Relaxed crystal structures

Cs2PtH2 (I4/mmm), relaxed in r2SCAN+rVV10:
{"group": "I4/mmm", "cell": {"a": 4.393, "c": 13.017}, "sites": [["Cs", "4e", 0, 0, 0.3622], ["Pt", "2a", 0, 0, 0], ["H", "4e", 0, 0, 0.1277]]}

Cs2PtBi2 (Cmcm), relaxed in r2SCAN+rVV10:
{"group": "Cmcm", "cell": {"a": 6.589, "b": 18.823, "c": 7.1}, "sites": [["Cs", "4c", 0.5, 0.205, 0.25], ["Cs", "4c", 0.5, 0.9563, 0.25], ["Pt", "4c", 0, 0.9993, 0.25], ["Bi", "8f", 0, 0.1105, 0.0058]]}

Cs2PtBi2 (Cmmm), no spin, relaxed in r2SCAN+rVV10:
{"group": "Cmmm", "cell": {"a": 9.498, "b": 11.083, "c": 3.75}, "sites": [["Cs", "4i", 0, 0.2993, 0], ["Pt", "2a", 0, 0, 0], ["Bi", "4h", 0.2087, 0, 0.5]]}

Cs2PtBi2 (Cmcm), no spin, relaxed in r2SCAN+rVV10:
{"group": "Cmcm", "cell": {"a": 7.44, "b": 15.179, "c": 7.029}, "sites": [["Cs", "4c", 0, 0.8087, 0.25], ["Cs", "4c", 0, 0.391, 0.25], ["Pt", "4a", 0, 0, 0], ["Bi", "8g", 0.2, 0.0989, 0.25]]}

Cs2PtBi2 (Cmcm), relaxed in r2SCAN+rVV10:
{"group": "Cmcm", "cell": {"a": 7.44, "b": 15.179, "c": 7.029}, "sites": [["Cs", "4c", 0, 0.8087, 0.25], ["Cs", "4c", 0, 0.391, 0.25], ["Pt", "4a", 0, 0, 0], ["Bi", "8g", 0.2, 0.0989, 0.25]]}

Ba2PtI2 (P-3m1), no spin, relaxed in r2SCAN+rVV10:
{"group": "P-3m1", "cell": {"a": 4.74, "c": 10.822}, "sites": [["Pt", "1a", 0, 0, 0], ["Ba", "2d", "1/3", "2/3", 0.1621], ["I", "2d", "2/3", "1/3", 0.3471]]}

Ba2PtI2 (Pnma), relaxed in r2SCAN+rVV10:
{"group": "Pbnm", "cell": {"a": 12.801, "b": 13.123, "c": 4.51}, "sites": [["Ba", "4c", 0.3422, 0.9992, 0.25], ["Ba", "4c", 0.4908, 0.2871, 0.25], ["I", "4c", 0.2066, 0.2343, 0.25], ["I", "4c", 0.8709, 0.037, 0.25], ["Pt", "4c", 0.5475, 0.8775, 0.25]]}

Ra2PtI2 (Pnma), relaxed in r2SCAN+rVV10:
{"group": "Pbnm", "cell": {"a": 13.09, "b": 13.467, "c": 4.614}, "sites": [["Ra", "4c", 0.3436, 1.0005, 0.25], ["Ra", "4c", 0.4921, 0.2885, 0.25], ["I", "4c", 0.2086, 0.2358, 0.25], ["I", "4c", 0.8709, 0.0357, 0.25], ["Pt", "4c", 0.5477, 0.8751, 0.25]]}

BaPt (P63/mmc), no spin, relaxed in r2SCAN+rVV10:
{"group": "P6_3/mmc", "cell": {"a": 5.044, "c": 5.423}, "sites": [["Pt", "2a", 0, 0, 0], ["Ba", "2c", "1/3", "2/3", 0.25]]}

Cs2PtXe2 (I-42d), relaxed in r2SCAN+rVV10:
{"group": "I-42d", "cell": {"a": 8.433, "c": 15.539}, "sites": [["Pt", "4a", 0, 0, 0], ["Cs", "8d", 0.1543, 0.25, 0.125], ["Xe", "8d", 0.6283, 0.25, 0.125]]}

Cs2PtPo2 (Cmc21), no spin, relaxed in r2SCAN+rVV10:
{"group": "Cmc2_1", "cell": {"a": 4.112, "b": 14.117, "c": 14.238}, "sites": [["Cs", "4a", 0, 0.1786, 0.153], ["Cs", "4a", 0, 0.5669, 0.8771], ["Pt", "4a", 0, 0.8714, 0.0027], ["Po", "4a", 0, 0.4426, 0.1091], ["Po", "4a", 0, 0.2979, 0.8984]]}

Cs2PtPo2 (Cmc21), relaxed in r2SCAN+rVV10:
{"group": "Cmc2_1", "cell": {"a": 4.117, "b": 14.166, "c": 27.821}, "sites": [["Cs", "4a", 0, 0.3904, 0.9358], ["Cs", "4a", 0, 0.0015, 0.0743], ["Cs", "4a", 0, 0.7347, 0.1756], ["Cs", "4a", 0, 0.3556, 0.3217], ["Pt", "4a", 0, 0.694, 0.0014], ["Pt", "4a", 0, 0.0455, 0.246], ["Po", "4a", 0, 0.1223, 0.9473], ["Po", "4a", 0, 0.2658, 0.0555], ["Po", "4a", 0, 0.4675, 0.1945], ["Po", "4a", 0, 0.6214, 0.2985]]}
